Relaxed structures from a DFT study of an adlayer of EtCp on Ru(10-15)

They can include metastable forms and reference structures, such as a clean host or a free molecule. Learned potentials proposed many of the starting structures, and made any amorphous part.

A slab (C42H54Ru80), relaxed in rev-vdW-DF2 with the first 40 atoms held:
176
Lattice="12.5651 0 0 -1.1695 10.7792 0 0 0 27.5" pbc="T T F"
Ru 6.883 0.747 6
Ru 6.591 3.442 6
Ru 6.299 6.136 6
Ru 6.006 8.831 6
Ru 0.308 0.034 6.134
Ru 0.016 2.728 6.134
Ru -0.276 5.423 6.134
Ru -0.569 8.118 6.134
Ru 4.544 1.856 6.803
Ru 4.252 4.551 6.803
Ru 3.96 7.246 6.803
Ru 3.667 9.941 6.803
Ru 10.535 1.143 6.937
Ru 10.242 3.838 6.937
Ru 9.95 6.533 6.937
Ru 9.657 9.227 6.937
Ru 2.498 0.271 7.607
Ru 2.205 2.966 7.607
Ru 1.913 5.661 7.607
Ru 1.621 8.355 7.607
Ru 8.196 2.252 7.741
Ru 7.903 4.947 7.741
Ru 7.611 7.642 7.741
Ru 7.318 10.337 7.741
Ru 0.159 1.381 8.41
Ru -0.134 4.075 8.41
Ru -0.426 6.77 8.41
Ru -0.718 9.465 8.41
Ru 6.149 0.667 8.544
Ru 5.857 3.362 8.544
Ru 5.564 6.057 8.544
Ru 5.272 8.752 8.544
Ru 10.385 2.49 9.214
Ru 10.092 5.185 9.214
Ru 9.8 7.88 9.214
Ru 9.508 10.574 9.214
Ru 3.81 1.777 9.348
Ru 3.518 4.471 9.348
Ru 3.225 7.166 9.348
Ru 2.933 9.861 9.348
Ru 8.049 3.594 10.02
Ru 7.76 6.295 10.024
Ru 7.481 8.993 10.027
Ru 1.766 0.189 10.098
Ru 8.36 0.901 10.053
Ru 1.474 2.892 10.113
Ru 1.186 5.573 10.117
Ru 0.898 8.278 10.114
Ru 5.985 2.029 10.787
Ru 5.703 4.708 10.776
Ru 5.403 7.413 10.785
Ru 5.102 10.098 10.778
Ru 11.66 3.994 10.939
Ru 11.091 9.377 10.944
Ru 11.954 1.3 10.96
Ru 11.371 6.673 10.955
Ru 3.916 0.42 11.588
Ru 3.643 3.142 11.648
Ru 3.355 5.815 11.608
Ru 9.355 5.096 11.691
Ru 3.068 8.506 11.66
Ru 9.628 2.416 11.796
Ru 9.01 7.754 11.794
Ru 8.726 10.454 11.854
Ru 1.618 1.525 12.277
Ru 1.261 4.202 12.307
Ru 0.987 6.899 12.316
Ru 0.743 9.689 12.277
Ru 7.481 0.84 12.494
Ru 7.216 3.546 12.523
Ru 6.916 6.208 12.486
Ru 6.621 8.906 12.489
Ru 11.406 8.039 13.107
Ru 11.105 10.739 13.121
Ru 11.994 2.599 13.159
Ru 11.538 5.339 13.196
Ru 5.16 1.92 13.311
Ru 4.944 4.662 13.31
Ru 4.351 10.019 13.319
Ru 4.63 7.294 13.353
C 8.592 7.63 13.938
C 8.482 2.382 13.993
C 9.948 2.564 14.132
H 1.563 7.311 14.121
C 8.768 9.987 14.084
C 7.77 8.85 14.24
H 8.085 1.364 14.314
H 2.477 5.593 14.309
H 8.143 6.669 14.288
C 9.925 7.916 14.515
H 9.649 0.104 14.645
H 10.433 1.681 14.562
C 0.532 7.23 14.598
C 10.074 9.387 14.552
C 7.865 3.539 14.659
H 0.753 0.699 14.787
C 3.432 5.755 14.8
H 1.897 3.104 14.935
C 10.157 3.823 14.864
C 3.984 1.124 14.98
H 2.99 1.562 15.006
H 0.522 5.011 15.031
H 2.213 9.729 14.986
C 3.023 10.452 14.997
C 0.185 1.626 15.119
H 6.89 3.501 15.139
C 8.904 4.349 15.217
C 0.046 5.987 15.187
H 10.313 7.315 15.344
H 3.721 3.671 15.438
C 4.17 4.658 15.378
H 0.45 9.33 15.416
H 10.561 9.788 15.449
H 11.037 3.963 15.494
C 3.792 6.971 15.496
C 0.219 8.273 15.532
C 5.154 1.716 15.587
C 1.101 2.701 15.558
H 3.102 7.811 15.584
C 7.144 8.751 15.626
C 4.304 10.208 15.605
H 6.573 7.809 15.66
H 6.417 9.552 15.72
C 6.055 0.686 15.959
H 5.23 2.706 16.021
H 4.616 9.249 15.992
H 7.678 5.818 16.189
C 11.899 1.395 16.295
C 8.645 5.31 16.335
H 11.107 0.654 16.374
H 9.431 6.075 16.361
C -0.525 6.328 16.446
H 8.143 0.414 16.487
C 4.928 5.218 16.477
C 4.664 6.57 16.593
H 7.502 2.03 16.737
C -0.405 7.711 16.667
C 7.25 0.964 16.818
H 8.852 8.023 16.828
C 8.1 8.822 16.828
C 0.809 3.076 16.856
H 8.64 9.781 16.867
H 5.542 4.647 17.177
H 1.641 5.033 17.195
H 11.627 5.607 17.152
C 12.262 2.263 17.294
H 5.476 8.338 17.54
H 10.951 9.223 17.586
C 1.583 4.054 17.702
C 8.634 4.597 17.7
H 2.63 3.708 17.774
H 7.816 3.864 17.766
C 4.975 7.396 17.804
H 7.533 8.736 17.768
H 9.58 4.061 17.874
C -0.834 8.496 17.875
H 3 8.323 17.985
H 0.018 9.116 18.211
C 6.974 0.628 18.294
H 11.798 2.313 18.28
H 5.679 6.841 18.447
H 5.571 10.341 18.427
H 8.493 5.33 18.511
C 3.699 7.731 18.596
H 6.116 1.205 18.671
H 10.343 7.054 18.748
H 7.852 0.867 18.913
H 3.178 6.812 18.903
C 11.225 7.647 19.038
C 1.028 4.24 19.114
H -0.012 4.599 19.097
H -0.566 6.947 19.389
H 3.938 8.313 19.498
H 1.044 3.296 19.679
H 1.625 4.975 19.673
H 10.933 8.282 19.886

A slab (C42H54Ru80), relaxed in rev-vdW-DF2 with the first 40 atoms held:
176
Lattice="12.5651 0 0 -1.1695 10.7792 0 0 0 27.5" pbc="T T F"
Ru 6.883 0.747 6
Ru 6.591 3.442 6
Ru 6.299 6.136 6
Ru 6.006 8.831 6
Ru 0.308 0.034 6.134
Ru 0.016 2.728 6.134
Ru -0.276 5.423 6.134
Ru -0.569 8.118 6.134
Ru 4.544 1.856 6.803
Ru 4.252 4.551 6.803
Ru 3.96 7.246 6.803
Ru 3.667 9.941 6.803
Ru 10.535 1.143 6.937
Ru 10.242 3.838 6.937
Ru 9.95 6.533 6.937
Ru 9.657 9.227 6.937
Ru 2.498 0.271 7.607
Ru 2.205 2.966 7.607
Ru 1.913 5.661 7.607
Ru 1.621 8.355 7.607
Ru 8.196 2.252 7.741
Ru 7.903 4.947 7.741
Ru 7.611 7.642 7.741
Ru 7.318 10.337 7.741
Ru 0.159 1.381 8.41
Ru -0.134 4.075 8.41
Ru -0.426 6.77 8.41
Ru -0.718 9.465 8.41
Ru 6.149 0.667 8.544
Ru 5.857 3.362 8.544
Ru 5.564 6.057 8.544
Ru 5.272 8.752 8.544
Ru 10.385 2.49 9.214
Ru 10.092 5.185 9.214
Ru 9.8 7.88 9.214
Ru 9.508 10.574 9.214
Ru 3.81 1.777 9.348
Ru 3.518 4.471 9.348
Ru 3.225 7.166 9.348
Ru 2.933 9.861 9.348
Ru 8.059 3.605 10.026
Ru 7.774 6.286 10.039
Ru 7.487 8.988 10.022
Ru 1.764 0.185 10.107
Ru 8.35 0.896 10.05
Ru 1.474 2.886 10.107
Ru 1.183 5.579 10.114
Ru 0.885 8.277 10.115
Ru 5.974 2.022 10.78
Ru 5.687 4.704 10.792
Ru 5.401 7.414 10.767
Ru 5.104 10.104 10.784
Ru 11.67 3.983 10.927
Ru 11.96 1.297 10.962
Ru 11.366 6.681 10.964
Ru 11.084 9.371 10.977
Ru 3.914 0.418 11.583
Ru 3.646 3.147 11.649
Ru 3.356 5.821 11.6
Ru 3.061 8.517 11.647
Ru 9.614 2.391 11.762
Ru 9.325 5.079 11.825
Ru 9.011 7.752 11.808
Ru 8.716 10.465 11.849
Ru 1.629 1.529 12.284
Ru 1.28 4.2 12.292
Ru 1.019 6.906 12.284
Ru 0.727 9.665 12.294
Ru 7.458 0.849 12.496
Ru 7.223 3.544 12.531
Ru 6.882 6.21 12.486
Ru 6.611 8.918 12.471
Ru 11.408 8.016 13.147
Ru 11.104 10.769 13.14
Ru 12.022 2.609 13.166
Ru 11.655 5.352 13.163
Ru 5.159 1.936 13.314
Ru 4.637 7.326 13.319
Ru 4.353 10.04 13.314
Ru 4.894 4.677 13.354
C 8.484 7.688 13.942
C 9.895 2.473 13.981
C 9.453 4.777 14.063
C 8.714 10.026 14.077
C 8.44 2.635 14.16
H 2.375 5.676 14.179
C 7.7 8.917 14.247
H 7.998 6.764 14.33
C 10.544 3.773 14.354
C 8.161 4.052 14.376
H 10.265 1.584 14.474
C 9.842 7.947 14.493
C 10.025 9.41 14.538
H 9.586 0.144 14.629
H 9.546 5.707 14.623
H 1.222 7.818 14.612
H 7.91 1.87 14.745
C 3.307 5.8 14.733
H 2.872 1.526 14.829
H 0.619 0.644 14.88
C 3.874 1.109 14.885
H 0.518 5.285 14.948
H 2.131 9.716 14.85
C 2.942 10.44 14.913
H 1.768 3.044 15.134
C 0.031 1.574 15.157
C -0.153 6.126 15.204
C 0.318 7.516 15.151
C 3.709 7.062 15.329
H 3.053 7.93 15.316
H 10.956 3.778 15.374
H 10.177 7.36 15.357
H 3.465 3.743 15.519
C 3.9 4.738 15.492
H 6.965 5.474 15.51
H 10.496 9.779 15.457
C 4.977 1.726 15.582
C 7.43 4.481 15.627
H 6.285 8.022 15.562
C 7.02 8.841 15.605
C 4.181 10.225 15.614
C 0.917 2.643 15.676
H 6.452 9.761 15.742
H 6.597 3.783 15.771
C 5.867 0.713 16.021
H 4.995 2.724 15.998
H 4.503 9.28 16.033
H 0.552 10.185 16.009
C 11.63 1.368 16.247
H 10.834 0.627 16.269
C -0.125 8.176 16.33
C 11.638 6.026 16.399
C 4.45 6.716 16.523
H 7.955 0.623 16.62
C 4.536 5.342 16.651
H 11.15 5.124 16.757
H 9.08 5.312 16.791
H 8.477 7.667 16.767
C 7.926 8.617 16.825
C 0.243 9.534 16.838
C 0.49 3.047 16.922
H 8.919 3.549 16.942
C 8.353 4.491 16.855
C 6.978 0.975 16.994
H 8.666 9.422 16.958
H 7.08 2.062 17.131
C 11.652 7.256 17.06
C 11.893 2.253 17.259
H 1.928 4.582 17.336
H 4.818 7.436 17.254
H -0.637 10.019 17.297
H 2.267 8.989 17.469
H 5.836 3.924 17.635
H 7.311 8.582 17.739
H 7.783 4.638 17.784
C 1.156 4.002 17.866
C 4.995 4.596 17.87
C 1.372 9.477 17.881
H 11.144 7.481 18
H 11.332 2.334 18.192
H 4.179 3.917 18.174
H 0.43 4.742 18.245
H 1.65 10.494 18.203
H 5.44 10.005 18.261
C 6.7 0.318 18.356
H 2.507 2.512 18.725
H 5.758 0.695 18.782
H 6.214 6.154 18.797
H 1.057 8.906 18.767
H 7.514 0.532 19.064
C 1.77 3.259 19.063
C 5.377 5.485 19.051
H 4.53 6.114 19.364
H 0.997 2.718 19.63
H 2.269 3.956 19.753
H 5.684 4.876 19.913

A slab (C42H54Ru80), relaxed in rev-vdW-DF2 with the first 40 atoms held:
176
Lattice="12.5651 0 0 -1.1695 10.7792 0 0 0 27.5" pbc="T T F"
Ru 6.883 0.747 6
Ru 6.591 3.442 6
Ru 6.299 6.136 6
Ru 6.006 8.831 6
Ru 0.308 0.034 6.134
Ru 0.016 2.728 6.134
Ru -0.276 5.423 6.134
Ru -0.569 8.118 6.134
Ru 4.544 1.856 6.803
Ru 4.252 4.551 6.803
Ru 3.96 7.246 6.803
Ru 3.667 9.941 6.803
Ru 10.535 1.143 6.937
Ru 10.242 3.838 6.937
Ru 9.95 6.533 6.937
Ru 9.657 9.227 6.937
Ru 2.498 0.271 7.607
Ru 2.205 2.966 7.607
Ru 1.913 5.661 7.607
Ru 1.621 8.355 7.607
Ru 8.196 2.252 7.741
Ru 7.903 4.947 7.741
Ru 7.611 7.642 7.741
Ru 7.318 10.337 7.741
Ru 0.159 1.381 8.41
Ru -0.134 4.075 8.41
Ru -0.426 6.77 8.41
Ru -0.718 9.465 8.41
Ru 6.149 0.667 8.544
Ru 5.857 3.362 8.544
Ru 5.564 6.057 8.544
Ru 5.272 8.752 8.544
Ru 10.385 2.49 9.214
Ru 10.092 5.185 9.214
Ru 9.8 7.88 9.214
Ru 9.508 10.574 9.214
Ru 3.81 1.777 9.348
Ru 3.518 4.471 9.348
Ru 3.225 7.166 9.348
Ru 2.933 9.861 9.348
Ru 8.357 0.905 10.046
Ru 8.051 3.594 10.022
Ru 7.745 6.298 10.036
Ru 7.472 8.999 10.019
Ru 1.773 0.183 10.102
Ru 1.475 2.884 10.107
Ru 1.19 5.574 10.105
Ru 0.891 8.27 10.116
Ru 5.992 2.035 10.793
Ru 5.701 4.716 10.777
Ru 5.4 7.405 10.761
Ru 5.106 10.11 10.758
Ru 11.674 3.987 10.945
Ru 11.086 9.371 10.921
Ru 11.959 1.282 10.959
Ru 11.381 6.681 10.959
Ru 3.948 0.417 11.607
Ru 3.654 3.129 11.625
Ru 3.356 5.81 11.63
Ru 3.054 8.531 11.643
Ru 9.34 5.103 11.693
Ru 9.637 2.423 11.803
Ru 9.042 7.776 11.772
Ru 8.728 10.483 11.841
Ru 1.628 1.494 12.268
Ru 1.283 4.261 12.295
Ru 1.02 6.859 12.296
Ru 0.715 9.642 12.292
Ru 7.439 0.843 12.511
Ru 7.215 3.565 12.526
Ru 6.857 6.233 12.522
Ru 6.577 8.96 12.48
Ru 12.069 2.631 13.138
Ru 11.565 5.285 13.124
Ru 11.47 8.005 13.155
Ru 11.066 10.732 13.157
Ru 5.146 1.942 13.338
Ru 4.945 4.678 13.298
Ru 4.597 7.329 13.307
Ru 4.346 10.072 13.328
C 8.016 7.846 13.944
C 8.591 2.429 14.017
C 9.486 7.836 14.031
C 10.036 2.782 14.096
C 8.788 10.092 14.073
H 8.287 1.399 14.343
C 7.575 9.214 14.295
H 3.004 0.624 14.448
C 9.968 9.199 14.402
H 9.873 6.94 14.527
H 7.498 7 14.457
H 9.917 0.232 14.667
H 10.605 2.014 14.659
H 1.792 2.518 14.736
C 7.862 3.532 14.654
C 10.106 4.151 14.677
H 3.155 4.54 14.766
H 0.49 6.606 14.793
H 2.58 7.094 14.831
C 4.007 0.7 14.87
H 1.391 9.121 14.871
H 0.848 0.081 14.959
C 0.785 2.317 15.118
C 8.8 4.51 15.1
C 3.882 5.281 15.146
C -0.115 7.475 15.131
C 0.202 0.967 15.156
H 6.918 3.375 15.178
C 3.536 6.704 15.196
H 10.963 4.402 15.323
H 3.065 9.331 15.432
H 10.409 9.274 15.406
C 3.547 10.305 15.375
C 0.646 8.669 15.522
C 4.502 1.854 15.568
H 6.01 8.715 15.646
C 6.86 9.413 15.605
H 6.431 10.425 15.615
H 3.905 2.756 15.69
H 1.304 4.892 15.963
H 8.919 6.435 16.091
C 0.276 3.036 16.241
C 4.759 5.043 16.246
C 8.464 5.444 16.221
H 7.373 5.589 16.249
C 11.88 0.955 16.276
C 4.193 7.237 16.341
C 11.603 7.199 16.295
H 10.951 6.338 16.4
C 5.52 0.006 16.474
H 5.196 4.09 16.508
H 11.291 0.102 16.602
C 5.421 1.374 16.596
H 4.072 8.246 16.718
C 0.806 4.329 16.767
H 8.298 8.29 16.838
C 0.257 9.095 16.772
H 2.554 0.133 16.949
C 11.915 2.202 16.904
C 7.732 9.233 16.857
C 4.949 6.233 16.969
H 8.453 10.054 16.97
H -0.01 4.973 17.134
H 4.927 10.15 17.142
H 6.697 2.976 17.234
C -0.755 8.166 17.243
H 2.628 3.459 17.611
H 10.047 4.753 17.572
C 8.953 4.869 17.566
C 0.807 10.226 17.589
C 6.064 2.189 17.68
H 11.338 2.483 17.787
H 8.519 3.878 17.76
H 7.101 9.229 17.761
C 1.794 4.105 17.925
H 1.149 0.043 18.01
H 6.717 6.868 18.017
H 7.76 0.9 18.156
H 5.276 2.734 18.235
C 5.747 6.385 18.232
H 11.317 8.226 18.216
H 2.213 5.065 18.265
H 2.542 9.138 18.342
H 8.676 5.538 18.393
H 5.99 5.383 18.625
C 6.915 1.39 18.665
C 1.698 9.723 18.735
H 1.293 3.618 18.775
H 4.839 8.233 18.978
H 6.324 0.61 19.168
C 5.028 7.201 19.312
H 2.104 10.566 19.317
H 7.328 2.05 19.442
H 1.135 9.073 19.422
H 4.055 6.753 19.564
H 5.631 7.256 20.23
